Relaxed point defects in Y2MoO6 (C2/c)

Each is one defect in a periodic cell, named by the atoms that it adds and removes. Nearby atoms may have rearranged, and its site needn't be the most stable one. Unless it was free, the lattice is the bulk crystal's, which may come from another functional.

One interstitial V atom (Mo8O48VY16, charge +3, atomic moments summing to 1.9 μB), loosely relaxed in r2SCAN:
73
Lattice="6.4942 5.5163 5.0859 -6.4942 5.5163 -5.0859 -3.3938 0 10.1535" pbc="T T T"
Y -4.177 4.273 -3.135
O -6.026 5.159 -2.205
O -3.282 6.057 -1.873
O -3.382 3.264 -1.222
O -1.487 7.856 -0.751
Y -5.226 6.76 -0.607
O -1.086 2.634 -0.535
O -1.374 5.158 0.038
Mo -2.687 3.99 0.288
O -6.823 5.699 0.385
O 0.781 8.69 0.611
O -4.091 4.999 0.735
Y -0.427 1.648 1.27
Y -0.428 6.946 1.269
O -4.075 7.755 1.348
V -0.427 10.051 1.269
O -2.268 3.141 1.847
O -1.635 8.69 1.928
Y -6.072 4.221 1.954
Mo 1.834 3.991 2.251
O 0.521 5.16 2.501
O -2.155 5.97 2.607
O -7.66 5.362 2.934
Mo -3.581 6.997 2.894
O 0.232 2.634 3.074
O -4.976 5.999 3.279
O 0.633 7.857 3.289
O 2.53 3.263 3.759
O -5.07 3.161 3.884
Y -1.246 4.089 3.859
Y -1.337 9.787 3.989
O -3.131 8.01 4.307
O 2.428 6.055 4.409
Y -7.046 6.827 4.501
O -2.714 2.655 4.645
O 5.173 5.157 4.742
Mo 0.959 7.051 4.82
O -3.044 5.203 5.073
O -0.327 5.834 5.096
Mo -4.33 3.969 5.335
O -8.698 5.759 5.532
O -0.636 8.387 5.598
Y 3.323 4.272 5.674
O -5.804 4.97 5.69
O -0.127 3.091 5.817
Y -2.123 1.227 6.346
Y -2.123 6.954 6.346
O 1.746 7.84 6.274
O -5.99 7.839 6.415
O -4.12 3.089 6.876
O 1.557 4.971 7.002
O -3.61 8.387 7.095
O 4.45 5.758 7.159
Mo 0.084 3.97 7.357
O -1.203 5.203 7.62
O -3.921 5.833 7.595
Mo -5.206 7.051 7.871
O -1.534 2.656 8.048
Y 2.8 6.827 8.189
O -1.116 8.01 8.385
Y -2.909 9.788 8.703
O 0.824 3.161 8.807
Y -3.002 4.089 8.832
O 0.728 5.998 9.413
O 3.414 5.362 9.758
Mo -0.667 6.996 9.797
O -2.093 5.969 10.086
Y 1.827 4.221 10.737
O -1.979 3.141 10.847
O -0.173 7.754 11.343
O -0.155 4.999 11.958
O 2.575 5.699 12.305
Y 0.981 6.76 13.299

One interstitial V atom (Mo8O48VY16, charge +1, atomic moments summing to 1.8 μB), loosely relaxed in r2SCAN:
73
Lattice="6.4942 5.5163 5.0859 -6.4942 5.5163 -5.0859 -3.3938 0 10.1535" pbc="T T T"
Y -4.364 4.219 -3.108
O -5.937 5.278 -2.129
O -3.21 6.089 -1.758
O -3.395 3.22 -1.149
O -1.431 7.928 -0.663
Y -5.2 6.746 -0.606
O -1.065 2.561 -0.431
O -1.328 5.111 0.055
Mo -2.609 3.901 0.351
O -6.711 5.593 0.41
O -4.038 4.873 0.807
Y -0.394 1.178 1.271
Y -0.386 6.881 1.299
O -4.241 7.624 1.429
O -2.316 2.973 1.886
Y -6.061 4.154 1.981
O -1.89 8.297 2.099
Mo 1.808 3.893 2.223
O 0.495 5.062 2.49
O -2.132 5.764 2.607
O -7.707 5.3 2.932
Mo -3.432 6.955 2.887
O 0.226 2.521 2.991
O 0.67 7.852 3.221
O -4.855 5.934 3.503
O 2.524 3.209 3.77
Y -1.201 9.726 3.776
Y -1.288 3.915 3.857
O -5.169 3.323 4.03
O -3.186 7.914 4.381
O 5.153 5.222 4.533
O 2.415 6.031 4.495
Y -7.046 6.846 4.509
O -2.826 2.401 4.649
Mo 0.945 7.025 4.814
O -0.28 5.784 5.033
O -2.787 5.199 5.131
Mo -4.472 4.541 5.354
V -4.654 2.176 5.549
O -8.587 5.652 5.468
O -0.593 8.369 5.496
Y 3.61 4.097 5.645
O -0.232 2.983 5.77
O -6.022 5.261 5.899
Y -1.908 1.133 6.307
Y -2.128 7.043 6.33
O 1.624 7.701 6.39
O -5.983 7.923 6.49
O -4.125 3.453 6.915
O 1.594 4.792 6.927
O 4.37 5.569 7.132
O -3.598 8.572 7.143
Mo 0.08 3.916 7.322
O -1.138 5.179 7.567
O -3.904 5.973 7.552
Mo -5.228 7.128 7.922
O -1.544 2.597 8.006
Y 2.791 6.63 8.078
O -1.104 7.954 8.243
Y -3.011 4.039 8.826
O 0.716 3.258 8.899
Y -2.898 9.709 8.97
O 0.872 6.198 9.484
O 3.54 5.183 9.723
Mo -0.806 7.117 9.796
O -2.071 5.836 10.049
O -2.299 8.354 10.637
Y 1.825 4.288 10.693
O -1.926 3.029 10.816
O 0.038 7.797 11.387
O 2.369 6.239 11.889
O -0.208 4.976 12.015
Y 0.862 6.762 13.434

One interstitial V atom (Mo8O48VY16, charge +5), loosely relaxed in r2SCAN:
73
Lattice="6.4942 5.5163 5.0859 -6.4942 5.5163 -5.0859 -3.3938 0 10.1535" pbc="T T T"
Y -4.069 4.334 -3.15
O -6.137 5.045 -2.374
O -3.319 6.08 -1.865
O -3.407 3.289 -1.243
O -1.464 7.806 -0.716
O -1.125 2.56 -0.539
Y -5.165 6.847 -0.499
O -1.387 5.091 0.043
Mo -2.714 3.941 0.311
O -6.797 5.684 0.315
O 0.711 8.707 0.639
O -4.066 5.019 0.767
Y -0.423 1.631 1.27
Y -0.424 6.791 1.27
V -0.424 9.883 1.269
O -4.001 7.785 1.392
O -2.244 3.105 1.867
Y -6.035 4.213 1.933
O -1.561 8.707 1.899
Mo 1.867 3.942 2.227
O 0.54 5.093 2.497
O -2.122 5.96 2.616
O -7.639 5.368 2.889
Mo -3.573 6.951 2.921
O 0.277 2.562 3.078
O -4.992 5.991 3.275
O 0.611 7.808 3.256
O 2.559 3.288 3.779
O -5.062 3.164 3.866
Y -1.208 4.051 3.866
Y -1.386 9.777 4.067
O -3.111 8.005 4.289
O 2.469 6.08 4.399
Y -7.032 6.835 4.492
O -2.715 2.658 4.665
Mo 0.964 7.052 4.804
O 5.288 5.041 4.912
O -3.033 5.205 5.046
O -0.29 5.814 5.102
Mo -4.31 3.959 5.31
O -8.66 5.713 5.525
O -0.623 8.36 5.606
Y 3.216 4.333 5.686
O -5.777 4.99 5.659
O -0.073 3.073 5.824
O 1.794 7.873 6.229
Y -2.12 1.222 6.345
Y -2.121 6.918 6.347
O -6.034 7.873 6.461
O -4.169 3.072 6.868
O 1.535 4.991 7.033
O -3.619 8.36 7.091
O 4.417 5.712 7.161
Mo 0.069 3.96 7.382
O -1.208 5.207 7.649
O -3.953 5.813 7.591
Mo -5.206 7.053 7.887
O -1.526 2.659 8.026
Y 2.792 6.834 8.2
O -1.13 8.004 8.405
Y -2.85 9.78 8.625
O 0.822 3.164 8.824
Y -3.034 4.051 8.826
O 0.752 5.99 9.417
O 3.401 5.366 9.802
Mo -0.669 6.948 9.771
O -2.121 5.959 10.077
O -1.998 3.105 10.826
Y 1.795 4.213 10.759
O -0.242 7.784 11.299
O -0.174 5.019 11.925
O 2.556 5.684 12.375
Y 0.924 6.848 13.188

One interstitial V atom (Mo8O48VY16, charge +2, atomic moments summing to 0.9 μB), loosely relaxed in r2SCAN:
73
Lattice="6.4942 5.5163 5.0859 -6.4942 5.5163 -5.0859 -3.3938 0 10.1535" pbc="T T T"
Y -4.347 4.238 -3.089
O -5.938 5.28 -2.139
O -3.197 6.07 -1.768
O -3.399 3.213 -1.142
O -1.406 7.925 -0.664
Y -5.196 6.743 -0.613
O -1.074 2.552 -0.437
O -1.31 5.104 0.055
Mo -2.606 3.904 0.35
O -6.716 5.588 0.397
O -4.027 4.892 0.787
Y -0.388 1.175 1.263
Y -0.416 6.885 1.305
O -4.255 7.646 1.423
O -2.323 2.983 1.891
Y -6.049 4.155 1.958
O -1.891 8.303 2.085
Mo 1.806 3.881 2.22
O 0.491 5.059 2.472
O -2.14 5.777 2.595
O -7.718 5.281 2.915
Mo -3.453 6.958 2.873
O 0.216 2.519 2.99
O 0.676 7.856 3.192
O -4.87 5.926 3.454
O 2.531 3.186 3.757
Y -1.273 3.933 3.831
Y -1.209 9.734 3.764
O -5.188 3.3 4.007
O -3.21 7.912 4.371
O 5.149 5.223 4.517
O 2.397 6.02 4.485
Y -7.044 6.836 4.494
O -2.914 2.406 4.69
Mo 0.934 7.031 4.791
O -0.297 5.791 5.012
O -2.813 5.19 5.103
Mo -4.472 4.496 5.327
O -8.582 5.628 5.461
O -0.599 8.363 5.48
V -4.645 2.105 5.552
Y 3.597 4.095 5.633
O -0.249 2.978 5.749
O -5.995 5.248 5.879
Y -1.903 1.114 6.308
Y -2.128 7.025 6.3
O 1.62 7.71 6.364
O -5.955 7.897 6.479
O -4.142 3.427 6.896
O 1.577 4.805 6.924
O 4.363 5.577 7.114
O -3.568 8.564 7.136
Mo 0.073 3.904 7.299
O -1.15 5.162 7.546
O -3.89 5.963 7.57
Mo -5.216 7.112 7.923
O -1.553 2.578 7.992
Y 2.78 6.638 8.038
O -1.08 7.898 8.258
Y -3.03 4 8.797
O 0.704 3.253 8.882
Y -2.915 9.719 8.953
O 0.819 6.19 9.518
O 3.518 5.196 9.695
Mo -0.826 7.087 9.816
O -2.011 5.802 10.022
O -2.223 8.313 10.602
Y 1.838 4.238 10.679
O -1.922 3.026 10.806
O 0.045 7.813 11.378
O 2.354 6.214 11.873
O -0.212 4.959 12.013
Y 0.844 6.756 13.439

One interstitial V atom (Mo8O48VY16, charge +4, atomic moments summing to 1 μB), loosely relaxed in r2SCAN:
73
Lattice="6.4942 5.5163 5.0859 -6.4942 5.5163 -5.0859 -3.3938 0 10.1535" pbc="T T T"
Y -4.122 4.28 -3.139
O -6.076 5.086 -2.278
O -3.308 6.064 -1.874
O -3.391 3.274 -1.229
O -1.477 7.838 -0.745
Y -5.208 6.795 -0.567
O -1.1 2.623 -0.543
O -1.377 5.156 0.038
Mo -2.694 3.994 0.29
O -6.821 5.689 0.348
O 0.749 8.756 0.631
O -4.091 5.012 0.738
Y -0.426 1.689 1.269
Y -0.427 6.934 1.269
V -0.427 10.063 1.268
O -4.047 7.762 1.359
O -2.263 3.153 1.85
Y -6.057 4.216 1.946
O -1.602 8.757 1.907
Mo 1.84 3.995 2.25
O 0.524 5.157 2.501
O -2.142 5.991 2.609
O -7.652 5.364 2.92
Mo -3.589 6.981 2.908
O 0.247 2.624 3.082
O -4.982 5.986 3.278
O 0.623 7.839 3.283
O 2.538 3.273 3.767
O -5.076 3.149 3.883
Y -1.238 4.09 3.862
Y -1.37 9.761 4.028
O -3.123 8.012 4.3
O 2.454 6.063 4.41
Y -7.045 6.834 4.5
O -2.714 2.66 4.649
O 5.222 5.086 4.814
Mo 0.965 7.046 4.817
O -3.043 5.202 5.06
O -0.31 5.824 5.104
Mo -4.324 3.96 5.324
O -8.706 5.774 5.545
O -0.635 8.374 5.605
Y 3.268 4.28 5.677
O -5.801 4.971 5.673
O -0.108 3.081 5.821
Y -2.124 1.228 6.346
Y -2.123 6.934 6.346
O 1.755 7.845 6.264
O -6 7.845 6.425
O -4.139 3.08 6.872
O 1.554 4.972 7.019
O 4.458 5.773 7.145
O -3.611 8.374 7.088
Mo 0.078 3.961 7.368
O -1.204 5.203 7.633
O -3.938 5.823 7.587
Mo -5.212 7.046 7.874
O -1.533 2.66 8.043
Y 2.798 6.834 8.192
O -1.124 8.011 8.393
Y -2.876 9.762 8.663
O 0.83 3.15 8.809
Y -3.01 4.09 8.83
O 0.735 5.985 9.414
O 3.406 5.364 9.771
Mo -0.658 6.979 9.784
O -2.106 5.99 10.084
Y 1.811 4.215 10.746
O -1.983 3.153 10.844
O -0.201 7.761 11.332
O -0.155 5.012 11.955
O 2.573 5.688 12.343
Y 0.962 6.796 13.258
